Relaxed crystal structures

Cu2MgSiSe3S (Cm), relaxed in HSE06:
{"group": "Cm", "cell": {"a": 7.94, "b": 7.969, "c": 6.673, "beta": 126}, "sites": [["Cu", "4b", 0, 0.2365, 0], ["Mg", "2a", 0.4827, 0, 0.4761], ["Si", "2a", 0.9993, 0, 0.4837], ["Se", "2a", 0.6428, 0, 0.2296], ["Se", "4b", 0.1219, 0.2286, 0.739], ["S", "2a", 0.0979, 0, 0.2442]]}

Mg3SeS2 (P-3m1), relaxed in HSE06:
{"group": "P-3m1", "cell": {"a": 3.739, "c": 9.15}, "sites": [["Se", "1a", 0, 0, 0], ["Mg", "2d", "1/3", "2/3", 0.1754], ["S", "2d", "1/3", "2/3", 0.6622], ["Mg", "1b", 0, 0, 0.5]]}

Cu2Se3 (Fdd2), relaxed in HSE06:
{"group": "Fdd2", "cell": {"a": 11.028, "b": 17.991, "c": 4.429}, "sites": [["Cu", "16b", 0.1084, 0.1977, 0], ["Se", "8a", 0, 0, 0.0833], ["Se", "16b", 0.0567, 0.3255, 0.1782]]}

Cu2Se3 (C2/c), relaxed in HSE06:
{"group": "C2/c", "cell": {"a": 11.146, "b": 11.133, "c": 14.3, "beta": 101.36}, "sites": [["Se", "8f", 0.1998, 0.0648, 0.0536], ["Se", "8f", 0.9499, 0.3121, 0.0455], ["Cu", "8f", 0.9486, 0.8141, 0.0545], ["Cu", "8f", 0.7015, 0.0586, 0.0469], ["Se", "8f", 0.1019, 0.9389, 0.1559], ["Se", "8f", 0.3507, 0.1876, 0.1575], ["Se", "8f", 0.8507, 0.1869, 0.146], ["Se", "8f", 0.0997, 0.4356, 0.1477], ["Cu", "4e", 0, 0.0683, 0.25], ["Cu", "4e", 0, 0.5557, 0.25], ["Cu", "8f", 0.2559, 0.8117, 0.2476]]}

SiSe (Cmc21), relaxed in HSE06:
{"group": "Cmc2_1", "cell": {"a": 3.504, "b": 15.637, "c": 3.99}, "sites": [["Si", "4a", 0, 0.0409, 0], ["Se", "4a", 0, 0.3647, 0.4576]]}

SiSe (I41/amd), relaxed in HSE06:
{"group": "I4_1/amd", "origin": 2, "cell": {"a": 7.546, "c": 17.932}, "sites": [["Si", "16h", 0, 0.0859, 0.445], ["Se", "16g", 0.2588, 0.5088, 0.875]]}
